Relaxed point defects in SrBaAl6 (Amm2)

Each is one defect in a periodic cell, named by the atoms that it adds and removes. Nearby atoms may have rearranged, and its site needn't be the most stable one. Unless it was free, the lattice is the bulk crystal's, which may come from another functional.

One interstitial H atom (Al12Ba2HSr2), relaxed in r2SCAN with the lattice free:
17
Lattice="0.0003 -2.3114 9.6272 4.5499 -6.8905 9.6376 -0.0011 13.7806 -19.275" pbc="T T T"
Al 2.252 4.595 -6.362
Al 4.543 4.527 -4.879
Al 2.268 6.887 -4.888
Ba 2.247 4.544 -2.081
Al 4.545 2.134 -0.636
Al 2.233 2.293 0.652
Sr 4.546 0.007 1.972
Al 2.285 -2.294 3.276
Al 4.544 -2.357 4.788
Al 2.275 -0.003 4.751
Al 4.547 -0.038 6.254
Ba 2.295 -2.346 7.556
Al 4.545 -4.647 9.026
H 4.547 -1.912 8.979
Al 2.307 -4.587 10.289
Sr 4.544 -6.954 11.698
Al 4.546 -6.967 15.904
